Relaxed point defects in Zn2Ge5N8 (P-42m)

Each is one defect in a periodic cell, named by the atoms that it adds and removes. Nearby atoms may have rearranged, and its site needn't be the most stable one. Unless it was free, the lattice is the bulk crystal's, which may come from another functional.

N in place of one Zn atom (Ge25N41Zn9, charge -2, atomic moments summing to 0.7 μB), loosely relaxed in r2SCAN:
75
Lattice="8.76 4.38 0 4.38 -8.76 0 4.38 0 -9.0143" pbc="T T T"
Ge 6.601 -2.254 -9.008
Ge 10.894 -2.18 -9.006
Ge 15.311 -2.166 -9.002
N 9.851 -7.655 -7.941
N 7.601 -5.512 -7.901
N 11.988 -5.512 -7.933
N 5.514 -3.277 -7.89
N 9.877 -3.242 -7.892
N 14.264 -3.245 -7.92
N 7.617 -1.186 -7.906
N 11.985 -1.124 -7.921
N 9.91 1.138 -7.922
N 12.031 3.24 -7.93
Ge 15.347 -4.384 -6.888
Ge 13.12 -2.188 -6.881
Ge 6.572 0.007 -6.872
Ge 10.924 -0.004 -6.852
Ge 8.721 2.166 -6.865
Ge 13.142 2.183 -6.855
Ge 8.776 -6.563 -6.849
Ge 6.58 -4.39 -6.821
Ge 10.92 -4.42 -6.838
Ge 8.752 -2.202 -6.824
N 7.69 1.033 -5.886
N 9.873 3.283 -5.86
N 7.667 -7.684 -5.803
N 9.789 -5.447 -5.849
N 12.052 -3.285 -5.834
N 5.451 -1.082 -5.798
N 9.83 -1.083 -5.763
N 14.21 -1.102 -5.784
N 12.059 1.065 -5.792
N 7.674 -3.31 -5.744
Zn 13.185 -4.363 -4.627
Zn 6.569 -6.594 -4.504
Zn 8.833 -4.453 -4.496
Zn 6.562 -2.174 -4.512
Zn 10.918 -2.244 -4.511
Zn 13.129 -0.024 -4.521
Zn 4.428 0.06 -4.523
Zn 8.683 0.088 -4.528
Zn 10.916 2.176 -4.526
N 11.505 -5.044 -3.587
N 8.077 2.764 -3.613
N 5.446 -3.313 -3.255
N 12.107 -1.171 -3.258
N 3.297 -1.099 -3.271
N 7.658 -5.465 -3.228
N 14.209 -3.379 -3.242
N 9.687 -3.185 -3.206
N 7.61 -1.006 -3.243
N 9.958 0.934 -3.244
N 5.394 1.095 -3.203
Ge 4.388 -6.649 -2.171
Ge 8.739 -6.592 -2.168
Ge 6.553 -4.383 -2.173
Ge 4.373 -2.195 -2.189
Ge 8.663 -2.088 -2.157
Ge 2.194 -0.055 -2.169
Ge 11.031 -0.091 -2.178
Ge 6.487 0.059 -2.192
Ge 8.867 2.004 -2.151
Ge 10.755 -4.277 -2.114
N 5.495 -5.542 -1.137
N 9.829 -5.518 -1.063
N 3.28 -3.291 -1.129
N 7.576 -3.214 -1.116
N 11.963 -3.249 -1.096
N 1.157 -1.212 -1.113
N 5.48 -1.139 -1.128
N 9.888 -1.114 -1.107
N 3.199 1.115 -1.115
N 7.609 1.104 -1.102
Ge 6.545 -6.585 0.001
Ge 6.576 2.194 -0.014

N in place of one Ge atom (Ge24N41Zn10, charge +1), loosely relaxed in r2SCAN:
75
Lattice="8.76 4.38 0 4.38 -8.76 0 4.38 0 -9.0143" pbc="T T T"
N 10.958 -6.577 -9.012
Ge 6.574 -2.249 -9.003
Ge 10.949 -2.125 -9.005
N 10.053 -7.473 -8.185
N 11.842 -5.679 -8.184
N 7.58 -5.494 -7.952
N 5.507 -3.263 -7.87
N 14.245 -3.251 -7.923
N 9.873 -3.215 -7.942
N 7.648 -1.17 -7.924
N 12.015 -1.11 -7.871
N 9.945 1.115 -7.918
N 12.043 3.25 -7.902
Ge 8.782 -6.532 -6.992
Ge 10.898 -4.42 -6.975
Ge 6.618 0.037 -6.964
Ge 8.736 2.158 -6.971
Ge 15.334 -4.373 -6.895
Ge 6.557 -4.401 -6.829
Ge 8.767 -2.197 -6.827
Ge 13.131 -2.208 -6.849
Ge 10.975 0.015 -6.804
Ge 13.162 2.208 -6.83
N 7.732 -7.662 -5.876
N 9.831 -5.479 -5.858
N 12.036 -3.383 -5.863
N 9.79 3.305 -5.872
N 7.676 -3.319 -5.764
N 9.856 -1.084 -5.753
N 14.217 -1.116 -5.756
N 5.485 -0.996 -5.828
N 7.66 1.115 -5.846
N 12.086 1.111 -5.73
Zn 6.604 -6.587 -4.499
Zn 10.91 -6.561 -4.515
Zn 4.404 -4.397 -4.471
Zn 8.753 -4.425 -4.507
Zn 13.138 -4.385 -4.523
Zn 6.558 -2.187 -4.51
Zn 10.984 -2.238 -4.509
Zn 4.374 0.048 -4.512
Zn 8.739 0.029 -4.541
Zn 10.934 2.251 -4.513
N 7.654 -1.051 -3.265
N 9.862 1.08 -3.27
N 5.482 -7.693 -3.189
N 7.665 -5.469 -3.161
N 12.062 -5.468 -3.248
N 5.475 -3.343 -3.155
N 9.831 -3.319 -3.248
N 12.136 -1.131 -3.175
N 3.296 -1.004 -3.17
N 5.383 1.125 -3.163
Ge 10.951 -4.387 -2.17
Ge 8.745 -2.172 -2.204
Ge 6.552 0.023 -2.175
Ge 10.968 -0.015 -2.195
Ge 8.776 2.175 -2.187
Ge 4.424 -6.631 -2.055
Ge 4.379 -2.18 -2.146
Ge 8.723 -6.517 -2.031
Ge 6.607 -4.398 -2.042
Ge 2.154 0.024 -2.044
N 9.877 -1.122 -1.158
N 9.927 -5.495 -1.061
N 3.254 -3.273 -1.125
N 11.983 -3.275 -1.078
N 7.642 -3.192 -1.083
N 1.123 -1.179 -1.077
N 5.499 -1.094 -1.111
N 7.648 1.123 -1.137
N 5.664 -5.672 -0.844
N 3.087 1.291 -0.831
Ge 10.896 -2.184 -0.027
Ge 6.631 2.181 -0.002

N in place of one Ge atom (Ge24N41Zn10, charge -1), loosely relaxed in r2SCAN:
75
Lattice="8.76 4.38 0 4.38 -8.76 0 4.38 0 -9.0143" pbc="T T T"
Ge 10.951 -2.182 -8.974
Ge 10.947 2.195 -8.991
N 10.003 -7.515 -8.265
N 7.617 -5.469 -7.976
N 5.512 -3.251 -7.898
N 9.905 -3.241 -7.873
N 14.299 -3.206 -7.871
N 7.643 -1.158 -7.944
N 12.009 -1.12 -7.869
N 9.902 1.163 -7.86
N 12.024 3.257 -7.911
N 12.204 -5.293 -7.825
Ge 8.866 -6.492 -7.035
Ge 6.633 0.107 -7.015
Ge 6.577 -4.386 -6.855
Ge 11.036 -4.382 -6.852
Ge 13.162 2.217 -6.853
Ge 8.752 2.309 -6.857
Ge 15.369 -4.351 -6.845
Ge 8.762 -2.192 -6.844
Ge 13.142 -2.186 -6.811
Ge 10.951 0.024 -6.822
N 7.801 -7.62 -5.893
N 5.505 -0.99 -5.868
N 9.831 -5.442 -5.82
N 7.667 -3.3 -5.774
N 9.816 -1.057 -5.77
N 14.257 -1.081 -5.763
N 7.659 1.121 -5.817
N 12.109 1.083 -5.764
N 12.048 -3.222 -5.709
N 9.942 3.324 -5.727
Zn 6.626 -6.598 -4.527
Zn 10.871 -6.587 -4.524
Zn 4.407 -4.402 -4.485
Zn 8.719 -4.433 -4.512
Zn 13.12 -4.398 -4.543
Zn 6.544 -2.184 -4.521
Zn 10.914 -2.172 -4.484
Zn 4.391 0.028 -4.542
Zn 8.698 0.022 -4.54
Zn 10.982 2.183 -4.492
N 5.454 -7.719 -3.28
N 12.018 -5.481 -3.261
N 9.783 -3.315 -3.25
N 9.82 1.065 -3.26
N 7.659 -5.488 -3.168
N 5.483 -3.374 -3.154
N 3.341 -1.085 -3.225
N 7.632 -1.064 -3.243
N 12.063 -1.089 -3.217
N 5.36 1.089 -3.15
Ge 10.889 -4.412 -2.188
Ge 13.119 -2.273 -2.174
Ge 8.712 -2.197 -2.181
Ge 2.141 -0.04 -2.174
Ge 10.929 -0.012 -2.183
Ge 8.719 2.162 -2.193
Ge 4.393 -2.216 -2.147
Ge 6.524 0.002 -2.149
Ge 8.661 -6.579 -2.021
Ge 6.571 -4.47 -2.026
N 9.873 -5.521 -1.081
N 3.233 -3.271 -1.126
N 11.942 -3.29 -1.138
N 7.616 -3.238 -1.082
N 5.499 -1.139 -1.085
N 9.861 -1.143 -1.143
N 7.598 1.126 -1.115
N 9.859 3.188 -1.138
N 5.589 -5.812 -1.001
N 2.96 1.199 -0.992
N 6.405 -6.749 -0.289
Ge 2.181 -2.214 -0.013
Ge 10.925 -2.187 -0.023

N in place of one Ge atom (Ge24N41Zn10, charge -3), loosely relaxed in r2SCAN:
75
Lattice="8.76 4.38 0 4.38 -8.76 0 4.38 0 -9.0143" pbc="T T T"
Ge 10.947 -6.62 -8.98
Ge 6.574 -2.179 -8.991
Ge 10.932 -2.191 -9
Ge 15.371 -1.942 -8.903
N 10.042 -7.894 -8.167
N 12.019 -5.506 -7.916
N 9.915 -3.272 -7.888
N 5.493 -3.204 -7.894
N 14.262 -3.162 -7.937
N 7.69 -1.197 -7.888
N 11.981 -1.107 -7.909
N 9.868 1.117 -7.907
N 11.94 3.229 -7.91
N 8.068 -6 -7.299
N 7.999 -7.207 -6.923
Ge 6.624 -4.502 -6.931
Ge 15.249 -4.372 -6.907
Ge 13.141 -2.151 -6.852
Ge 6.58 0.021 -6.925
Ge 8.715 2.171 -6.854
Ge 13.134 2.227 -6.865
Ge 10.951 -4.424 -6.789
Ge 8.772 -2.242 -6.829
Ge 10.931 0.006 -6.841
N 7.652 -3.318 -5.792
N 12.103 -3.247 -5.793
N 9.852 -1.097 -5.766
N 5.445 -1.043 -5.799
N 14.19 -1.038 -5.775
N 7.69 1.044 -5.78
N 12.04 1.109 -5.79
N 9.781 3.283 -5.799
N 7.458 -7.684 -5.66
N 10.002 -5.365 -5.634
Zn 8.787 -4.391 -4.565
Zn 6.543 -2.198 -4.563
Zn 4.381 0.062 -4.561
Zn 10.983 -6.544 -4.531
Zn 13.117 -4.362 -4.511
Zn 10.969 -2.217 -4.501
Zn 8.748 -0.02 -4.519
Zn 13.123 0.032 -4.521
Zn 10.929 2.234 -4.532
Zn 6.495 -6.481 -4.449
N 3.303 -1.051 -3.261
N 7.648 -1.089 -3.265
N 5.477 1.097 -3.272
N 9.822 1.101 -3.276
N 5.425 -7.664 -3.203
N 7.674 -5.395 -3.245
N 12.076 -5.412 -3.175
N 5.448 -3.286 -3.236
N 9.828 -3.282 -3.216
N 12.065 -1.057 -3.239
Ge 8.77 -6.53 -2.225
Ge 6.56 -4.366 -2.152
Ge 4.36 -2.178 -2.181
Ge 8.752 -2.171 -2.176
Ge 2.198 0.033 -2.159
Ge 6.553 0.002 -2.197
Ge 10.92 0.017 -2.201
Ge 8.758 2.203 -2.169
Ge 4.362 -6.546 -2.12
Ge 10.951 -4.315 -2.116
N 1.172 -1.167 -1.157
N 9.838 -1.071 -1.172
N 3.29 1.182 -1.195
N 5.528 -5.508 -1.101
N 9.889 -5.503 -1.127
N 3.231 -3.251 -1.129
N 7.61 -3.218 -1.119
N 11.946 -3.131 -1.065
N 5.509 -1.136 -1.131
N 7.601 1.136 -1.137
Ge 6.535 2.174 -0.013

N in place of one Ge atom (Ge24N41Zn10, charge -2, atomic moments summing to 0.8 μB), loosely relaxed in r2SCAN:
75
Lattice="8.76 4.38 0 4.38 -8.76 0 4.38 0 -9.0143" pbc="T T T"
Ge 10.936 -6.624 -8.959
Ge 6.611 -2.18 -8.987
Ge 10.926 -2.193 -8.994
Ge 15.332 -2.229 -8.989
N 9.982 -7.84 -8.093
N 12.013 -5.511 -7.903
N 5.553 -3.253 -7.874
N 9.907 -3.262 -7.875
N 14.184 -3.263 -7.946
N 7.681 -1.184 -7.863
N 11.989 -1.113 -7.908
N 9.884 1.125 -7.899
N 11.977 3.227 -7.902
N 7.57 -5.726 -7.651
N 7.927 -6.998 -7.131
Ge 15.258 -4.392 -6.894
Ge 13.127 -2.171 -6.852
Ge 6.573 0.037 -6.907
Ge 13.15 2.208 -6.851
Ge 10.929 -4.435 -6.783
Ge 8.786 -2.22 -6.812
Ge 10.941 0.005 -6.839
Ge 8.724 2.175 -6.849
Ge 6.585 -4.384 -6.745
N 7.517 -7.536 -5.866
N 12.094 -3.262 -5.782
N 9.863 -1.087 -5.754
N 5.443 -1.042 -5.791
N 7.701 1.047 -5.769
N 12.054 1.098 -5.785
N 9.813 3.276 -5.78
N 9.935 -5.391 -5.669
N 7.676 -3.269 -5.714
N 14.167 -1.048 -5.747
Zn 10.955 -6.544 -4.556
Zn 4.361 0.142 -4.629
Zn 6.54 -6.501 -4.474
Zn 8.807 -4.399 -4.524
Zn 13.128 -4.369 -4.516
Zn 10.97 -2.216 -4.497
Zn 6.546 -2.14 -4.503
Zn 8.764 -0.01 -4.505
Zn 13.105 0.028 -4.487
Zn 10.944 2.211 -4.51
N 3.321 -1.029 -3.287
N 5.468 1.094 -3.269
N 5.462 -7.679 -3.229
N 12.097 -5.457 -3.211
N 7.678 -5.414 -3.229
N 5.457 -3.286 -3.232
N 9.84 -3.278 -3.2
N 7.686 -1.07 -3.219
N 12.07 -1.081 -3.216
N 9.854 1.068 -3.238
Ge 8.766 -6.549 -2.199
Ge 10.965 -4.377 -2.175
Ge 4.375 -2.16 -2.192
Ge 2.215 0.021 -2.16
Ge 6.557 0.014 -2.184
Ge 10.962 -0.001 -2.159
Ge 8.78 2.188 -2.163
Ge 4.398 -6.569 -2.143
Ge 6.561 -4.375 -2.144
Ge 8.765 -2.179 -2.141
N 3.28 1.166 -1.162
N 5.526 -5.522 -1.096
N 9.906 -5.514 -1.131
N 3.265 -3.241 -1.121
N 7.608 -3.225 -1.107
N 12.005 -3.241 -1.12
N 1.187 -1.172 -1.139
N 5.513 -1.128 -1.126
N 9.914 -1.12 -1.092
N 7.623 1.133 -1.122
Ge 6.555 2.176 -0.006

Zn in place of one N atom (Ge25N39Zn11, charge +1), loosely relaxed in r2SCAN:
75
Lattice="8.76 4.38 0 4.38 -8.76 0 4.38 0 -9.0143" pbc="T T T"
N 9.901 -7.604 -7.926
N 7.63 -5.521 -7.923
N 12.011 -5.502 -7.912
N 14.301 -3.266 -7.908
N 5.504 -3.217 -7.901
N 9.911 -3.241 -7.93
N 7.614 -1.12 -7.938
N 12.031 -1.129 -7.922
N 9.898 1.141 -7.916
N 11.984 3.22 -7.927
Ge 8.753 -6.565 -6.856
Ge 6.564 -4.389 -6.887
Ge 10.946 -4.377 -6.854
Ge 8.78 -2.221 -6.858
Ge 13.158 -2.206 -6.872
Ge 15.36 -4.382 -6.848
Ge 6.529 0.033 -6.832
Ge 11.007 -0.009 -6.84
Ge 8.748 2.235 -6.823
Ge 13.136 2.221 -6.85
N 7.72 -7.694 -5.761
N 9.834 -5.459 -5.792
N 7.667 -3.292 -5.837
N 12.066 -3.302 -5.805
N 9.854 -1.079 -5.828
N 14.208 -1.07 -5.818
N 5.447 -1.037 -5.765
N 7.679 1.078 -5.783
N 12.064 1.102 -5.79
N 9.858 3.301 -5.784
Zn 6.55 -6.556 -4.549
Zn 8.738 -4.358 -4.54
Zn 13.104 -4.403 -4.528
Zn 6.583 -2.193 -4.537
Zn 10.956 -2.201 -4.527
Zn 8.786 -0.023 -4.535
Zn 13.143 -0.004 -4.53
Zn 6.492 2.151 -4.481
Zn 10.979 2.223 -4.507
Zn 4.549 0.179 -4.338
N 12.038 -5.537 -3.281
N 7.525 -5.317 -3.315
N 9.896 -3.36 -3.272
N 14.184 -3.297 -3.282
N 5.408 -3.246 -3.271
N 7.829 -1.226 -3.303
N 12.063 -1.08 -3.265
N 3.34 -0.986 -3.254
N 9.874 1.073 -3.275
Ge 8.735 -6.499 -2.49
Ge 6.612 -0.053 -2.468
Ge 4.363 -6.572 -2.193
Ge 10.968 -4.425 -2.19
Ge 6.502 -4.316 -2.187
Ge 8.832 -2.265 -2.183
Ge 4.344 -2.184 -2.213
Ge 2.133 0.019 -2.226
Ge 10.95 -0.023 -2.191
Ge 8.753 2.132 -2.207
N 9.856 -5.548 -1.188
N 5.537 -1.145 -1.155
N 7.608 1.066 -1.186
N 3.225 1.184 -1.185
N 9.869 3.241 -1.166
N 5.483 -5.499 -1.146
N 7.626 -3.255 -1.136
N 12.024 -3.279 -1.141
N 3.227 -3.234 -1.14
N 9.922 -1.165 -1.125
Zn 4.384 0.033 -0.079
Ge 6.589 2.193 -0.101
Ge 6.548 -6.506 -0.03
Ge 2.132 -2.211 -0.048
Ge 6.623 -2.198 -0.023
Ge 10.978 -2.22 -0.02

Zn in place of one N atom (Ge25N39Zn11, charge +3), loosely relaxed in r2SCAN:
75
Lattice="8.76 4.38 0 4.38 -8.76 0 4.38 0 -9.0143" pbc="T T T"
N 9.891 -7.62 -7.932
N 7.621 -5.514 -7.94
N 12.014 -5.502 -7.932
N 14.288 -3.26 -7.921
N 5.503 -3.231 -7.906
N 9.896 -3.243 -7.943
N 7.604 -1.144 -7.924
N 12.026 -1.13 -7.928
N 9.912 1.144 -7.92
N 12.011 3.25 -7.909
Ge 8.747 -6.555 -6.883
Ge 6.562 -4.395 -6.883
Ge 10.955 -4.361 -6.878
Ge 15.346 -4.364 -6.857
Ge 13.157 -2.2 -6.869
Ge 13.14 2.198 -6.852
Ge 8.776 -2.233 -6.844
Ge 6.528 0.024 -6.843
Ge 11.006 -0.019 -6.83
Ge 8.764 2.247 -6.844
N 7.713 -7.672 -5.776
N 9.829 -5.445 -5.82
N 7.665 -3.304 -5.82
N 12.059 -3.297 -5.809
N 5.462 -1.058 -5.769
N 9.838 -1.078 -5.82
N 14.219 -1.081 -5.809
N 7.693 1.078 -5.814
N 12.067 1.094 -5.787
N 9.861 3.309 -5.789
Zn 11.03 -6.468 -4.648
Zn 6.545 -6.571 -4.545
Zn 8.744 -4.371 -4.545
Zn 13.122 -4.373 -4.537
Zn 6.579 -2.207 -4.541
Zn 10.956 -2.189 -4.534
Zn 4.4 0.033 -4.5
Zn 8.781 -0.005 -4.543
Zn 13.147 -0.018 -4.532
Zn 10.967 2.204 -4.521
N 5.441 -7.685 -3.27
N 7.676 -5.476 -3.285
N 12.013 -5.492 -3.275
N 5.48 -3.312 -3.269
N 9.821 -3.291 -3.281
N 7.677 -1.076 -3.289
N 12.061 -1.081 -3.267
N 9.853 1.083 -3.277
N 3.352 -1.036 -3.246
Ge 8.775 -6.572 -2.26
Ge 6.573 0.014 -2.263
Ge 4.362 -6.573 -2.197
Ge 6.582 -4.388 -2.195
Ge 10.931 -4.357 -2.214
Ge 4.373 -2.249 -2.224
Ge 8.769 -2.175 -2.194
Ge 2.137 -0.015 -2.229
Ge 10.948 -0.015 -2.204
Ge 8.759 2.176 -2.229
N 5.517 -5.519 -1.164
N 9.884 -5.541 -1.173
N 7.636 -3.244 -1.162
N 5.525 -1.15 -1.153
N 3.232 1.132 -1.151
N 7.596 1.128 -1.175
N 9.87 3.238 -1.157
N 11.998 -3.262 -1.149
N 3.238 -3.25 -1.146
N 9.89 -1.127 -1.138
Ge 2.138 -2.231 -0.05
Ge 6.534 -6.521 -0.013
Ge 6.631 -2.223 -0.013
Ge 10.948 -2.197 -0.032
Zn 4.383 -0.004 -0.021
Ge 6.612 2.235 -0.039

Zn in place of one N atom (Ge25N39Zn11, charge -1), loosely relaxed in r2SCAN:
75
Lattice="8.76 4.38 0 4.38 -8.76 0 4.38 0 -9.0143" pbc="T T T"
Ge 6.617 -2.223 -8.97
Ge 15.295 -2.117 -8.96
Ge 10.963 2.207 -9.006
Zn 9.111 -8.39 -8.669
N 11.929 -5.634 -7.951
N 7.527 -5.42 -7.855
N 9.931 -3.285 -7.909
N 5.472 -3.215 -7.874
N 14.253 -3.239 -7.888
N 7.717 -1.235 -7.881
N 12.003 -1.139 -7.9
N 9.933 1.148 -7.906
N 12.042 3.32 -7.88
Ge 8.709 -6.639 -6.906
Ge 10.946 -4.46 -6.888
Ge 6.511 -0.051 -6.928
Ge 10.944 -0.014 -6.85
Ge 8.712 2.138 -6.889
Ge 6.514 -4.346 -6.79
Ge 15.278 -4.348 -6.771
Ge 8.796 -2.26 -6.829
Ge 4.385 -2.183 -6.766
Ge 13.116 -2.194 -6.828
N 9.834 -5.493 -5.797
N 12.049 -3.346 -5.803
N 9.858 -1.103 -5.774
N 7.677 1.026 -5.809
N 12.018 1.081 -5.773
N 9.786 3.263 -5.804
N 7.556 -7.67 -5.659
N 7.689 -3.317 -5.739
N 5.466 -1.158 -5.673
N 14.157 -1.064 -5.741
Zn 6.59 2.165 -4.562
Zn 6.521 -6.529 -4.45
Zn 8.798 -4.411 -4.53
Zn 13.136 -4.381 -4.509
Zn 4.349 -4.345 -4.481
Zn 6.604 -2.196 -4.47
Zn 10.967 -2.216 -4.527
Zn 4.381 0.013 -4.521
Zn 8.744 -0.017 -4.536
Zn 10.918 2.202 -4.513
N 5.511 1.081 -3.266
N 5.42 -7.689 -3.204
N 12.069 -5.455 -3.223
N 7.712 -5.433 -3.249
N 5.46 -3.284 -3.24
N 9.869 -3.301 -3.229
N 3.285 -1.094 -3.245
N 7.712 -1.073 -3.219
N 12.033 -1.083 -3.24
N 9.821 1.089 -3.238
Ge 8.807 -6.551 -2.209
Ge 4.401 -6.505 -2.162
Ge 6.6 -4.353 -2.187
Ge 10.966 -4.364 -2.163
Ge 4.386 -2.181 -2.176
Ge 8.778 -2.189 -2.168
Ge 2.239 0.032 -2.182
Ge 6.585 0.005 -2.171
Ge 10.939 0.009 -2.178
Ge 8.764 2.192 -2.165
N 5.537 -5.439 -1.18
N 3.337 1.147 -1.204
N 9.925 -5.495 -1.113
N 3.23 -3.241 -1.144
N 7.655 -3.235 -1.119
N 12.024 -3.214 -1.054
N 1.145 -1.11 -1.068
N 5.534 -1.14 -1.125
N 9.894 -1.123 -1.126
N 7.637 1.148 -1.102
Ge 6.454 -6.715 -0.071
Ge 6.578 -2.206 -0.003

Zn in place of one N atom (Ge25N39Zn11, charge +2, atomic moments summing to 0.7 μB), loosely relaxed in r2SCAN:
75
Lattice="8.76 4.38 0 4.38 -8.76 0 4.38 0 -9.0143" pbc="T T T"
N 9.896 -7.612 -7.927
N 7.626 -5.517 -7.93
N 12.011 -5.503 -7.92
N 14.296 -3.264 -7.913
N 5.503 -3.22 -7.9
N 9.904 -3.24 -7.937
N 7.61 -1.129 -7.93
N 12.029 -1.129 -7.926
N 9.905 1.141 -7.918
N 11.994 3.232 -7.918
Ge 8.749 -6.56 -6.87
Ge 6.562 -4.39 -6.885
Ge 10.95 -4.369 -6.867
Ge 15.353 -4.375 -6.851
Ge 8.779 -2.225 -6.852
Ge 13.156 -2.204 -6.871
Ge 6.528 0.028 -6.836
Ge 11.007 -0.014 -6.835
Ge 8.756 2.24 -6.834
Ge 13.137 2.213 -6.846
N 7.717 -7.682 -5.766
N 9.83 -5.452 -5.805
N 7.667 -3.297 -5.83
N 12.063 -3.301 -5.808
N 9.849 -1.08 -5.824
N 14.211 -1.073 -5.816
N 5.452 -1.041 -5.759
N 7.687 1.078 -5.796
N 12.064 1.099 -5.787
N 9.859 3.303 -5.786
Zn 10.957 -6.536 -4.572
Zn 6.541 -6.56 -4.548
Zn 8.739 -4.362 -4.542
Zn 13.115 -4.387 -4.534
Zn 6.581 -2.202 -4.539
Zn 10.958 -2.196 -4.53
Zn 8.789 -0.015 -4.539
Zn 13.144 -0.011 -4.53
Zn 10.974 2.216 -4.512
Zn 4.481 0.126 -4.412
N 5.432 -7.68 -3.277
N 12.03 -5.514 -3.279
N 7.587 -5.386 -3.303
N 5.44 -3.276 -3.27
N 9.861 -3.329 -3.276
N 7.766 -1.164 -3.298
N 12.062 -1.082 -3.265
N 3.345 -1.008 -3.252
N 9.866 1.076 -3.275
Ge 8.744 -6.536 -2.383
Ge 6.604 -0.026 -2.369
Ge 4.362 -6.575 -2.194
Ge 6.535 -4.35 -2.19
Ge 10.952 -4.394 -2.203
Ge 4.356 -2.213 -2.219
Ge 8.804 -2.225 -2.187
Ge 2.131 0 -2.229
Ge 10.951 -0.021 -2.195
Ge 8.759 2.154 -2.22
N 9.868 -5.552 -1.19
N 5.497 -5.511 -1.152
N 5.531 -1.145 -1.157
N 7.604 1.094 -1.183
N 3.224 1.158 -1.171
N 9.87 3.238 -1.16
N 7.629 -3.251 -1.148
N 12.011 -3.274 -1.143
N 3.233 -3.241 -1.141
N 9.909 -1.15 -1.129
Zn 4.382 0.018 -0.055
Ge 6.598 2.21 -0.073
Ge 6.541 -6.515 -0.021
Ge 2.136 -2.22 -0.046
Ge 6.626 -2.207 -0.02
Ge 10.965 -2.211 -0.024

Zn in place of one Ge atom (Ge24N40Zn11, charge -2), relaxed in r2SCAN:
75
Lattice="8.76 4.38 0 4.38 -8.76 0 4.38 0 -9.0143" pbc="T T T"
Ge 10.951 -6.611 -8.991
Ge 6.577 -2.194 -9.006
Ge 10.962 -2.195 -9.009
Ge 15.332 -2.147 -8.982
Ge 10.939 2.192 -9.013
N 9.943 -7.723 -7.981
N 7.582 -5.421 -7.97
N 12.02 -5.518 -7.909
N 5.491 -3.216 -7.897
N 9.93 -3.247 -7.888
N 14.26 -3.243 -7.906
N 7.656 -1.169 -7.898
N 12.011 -1.125 -7.902
N 9.89 1.123 -7.904
N 11.969 3.246 -7.891
Ge 6.576 -4.383 -6.878
Ge 6.569 0.002 -6.885
Zn 8.765 -6.574 -6.848
Ge 10.97 -4.397 -6.811
Ge 15.314 -4.364 -6.81
Ge 8.773 -2.217 -6.843
Ge 13.162 -2.172 -6.844
Ge 10.952 0.001 -6.848
Ge 8.741 2.173 -6.847
Ge 13.13 2.216 -6.85
N 7.676 -3.3 -5.777
N 12.096 -3.266 -5.777
N 5.467 -1.081 -5.784
N 9.852 -1.087 -5.776
N 14.214 -1.047 -5.774
N 7.688 1.048 -5.78
N 12.051 1.09 -5.777
N 9.802 3.27 -5.777
N 7.584 -7.737 -5.711
N 9.94 -5.403 -5.713
Zn 6.564 -6.58 -4.521
Zn 10.959 -6.563 -4.529
Zn 4.376 -4.372 -4.507
Zn 8.784 -4.399 -4.54
Zn 13.138 -4.374 -4.507
Zn 6.564 -2.192 -4.522
Zn 10.967 -2.197 -4.504
Zn 4.364 0.019 -4.541
Zn 8.759 -0.011 -4.512
Zn 10.936 2.205 -4.507
N 5.47 1.072 -3.252
N 5.445 -7.682 -3.214
N 12.073 -5.454 -3.216
N 7.685 -5.449 -3.248
N 5.464 -3.304 -3.232
N 9.839 -3.295 -3.233
N 3.31 -1.088 -3.234
N 7.674 -1.082 -3.243
N 12.068 -1.075 -3.224
N 9.834 1.072 -3.237
Ge 8.767 -6.568 -2.195
Ge 6.576 -4.392 -2.165
Ge 10.954 -4.368 -2.162
Ge 4.382 -2.193 -2.167
Ge 8.758 -2.191 -2.175
Ge 2.201 0.005 -2.17
Ge 6.568 0.001 -2.176
Ge 10.944 -0.005 -2.161
Ge 8.764 2.192 -2.162
Ge 4.38 -6.571 -2.139
N 5.537 -5.527 -1.113
N 9.895 -5.517 -1.129
N 3.243 -3.245 -1.125
N 7.626 -3.245 -1.123
N 11.982 -3.226 -1.106
N 1.154 -1.148 -1.127
N 5.525 -1.142 -1.119
N 9.872 -1.133 -1.134
N 3.27 1.14 -1.147
N 7.618 1.137 -1.119
